Relaxed structures: AlP0.375Sb0.625/AlP0.25Sb0.75 on InP(001)

Each layer is strained to the substrate's lattice, and an alloy is one quasirandom cell.

A superlattice of the two layers (Al48P17Sb31), relaxed in r2SCAN:
96
Lattice="8.3226 0 0 0 8.3226 0 0 0 35.9048" pbc="T T T"
Al 0.213 4.031 0.717
Al 0.182 0.121 0.777
Al 3.956 4.141 0.807
Al 3.993 0.029 0.876
Sb 6.255 4.123 2.148
Sb 6.262 0.04 2.224
P 2.069 0.04 2.286
P 2.068 4.122 2.264
Al 2.148 6.239 3.532
Al 2.09 2.085 3.646
Al 6.125 6.224 3.718
Al 6.237 2.101 3.835
P 0.037 2.089 5.035
P 4.12 2.088 5.023
P 4.096 6.237 4.986
Sb 0.024 6.236 5.139
Al 4.134 0.001 6.306
Al 4.131 4.164 6.312
Al 0.008 0.203 6.505
Al 0.012 3.96 6.515
Sb 2.136 0.064 8.025
Sb 6.172 0.06 8.03
Sb 2.138 4.1 8.026
Sb 6.171 4.103 8.03
Al 2.081 6.24 9.524
Al 6.243 6.242 9.585
Al 2.246 2.086 9.708
Al 6.04 2.083 9.757
Sb 0.021 2.088 11.167
P 4.103 2.089 11.191
Sb 0.043 6.234 11.179
Sb 4.125 6.236 11.168
Al 4.017 0.16 12.608
Al 4.031 4.003 12.641
Al 0.172 0.007 12.78
Al 0.156 4.153 12.811
P 2.158 0.046 14.125
Sb 6.194 0.047 14.119
P 2.156 4.112 14.144
Sb 6.193 4.116 14.203
Al 2.249 6.247 15.38
Al 2.112 2.07 15.516
Al 6.017 6.284 15.683
Al 6.237 2.036 15.82
P 0.099 2.034 16.931
Sb 0.063 6.275 16.885
P 4.076 2.05 16.97
P 4.035 6.276 17.011
Al 4.096 4.128 18.229
Al 0.055 4.014 18.258
Al 3.978 0.046 18.365
Al 0.183 0.132 18.404
Sb 6.246 0.042 19.804
Sb 6.244 4.107 19.793
P 2.074 0.067 19.88
Sb 2.073 4.137 19.904
Al 6.251 6.237 21.345
Al 2.066 6.416 21.265
Al 1.973 1.95 21.401
Al 6.375 2.072 21.483
P 0.03 2.052 22.863
Sb 4.153 2.059 22.906
Sb 0.021 6.258 22.937
Sb 4.137 6.264 22.923
Al 0.025 3.968 24.348
Al 0.002 0.182 24.375
Al 4.17 0.027 24.535
Al 4.145 4.133 24.502
Sb 2.045 0.086 26.061
Sb 6.289 0.09 26.059
Sb 2.044 4.064 26.064
Sb 6.283 4.071 26.056
Al 2.057 6.238 27.523
Al 6.272 6.259 27.534
Al 2.082 2.072 27.815
Al 6.245 2.054 27.825
P 0.015 2.046 29.126
P 4.151 2.046 29.131
Sb 0.011 6.269 29.143
Sb 4.157 6.265 29.133
Al 4.18 3.978 30.534
Al 8.314 4 30.495
Al 0.116 0.158 30.621
Al 4.041 0.178 30.654
P 2.053 0.114 32.049
Sb 2.063 4.11 32.08
Sb 6.267 0.085 32.156
Sb 6.275 4.069 32.164
Al 2.077 6.43 33.387
Al 1.95 1.953 33.617
Al 6.246 6.245 33.661
Al 6.441 2.068 33.892
Sb 4.098 2.054 35.145
Sb 0.107 6.268 35.141
Sb 4.059 6.279 35.141
P 0.136 2.046 35.22
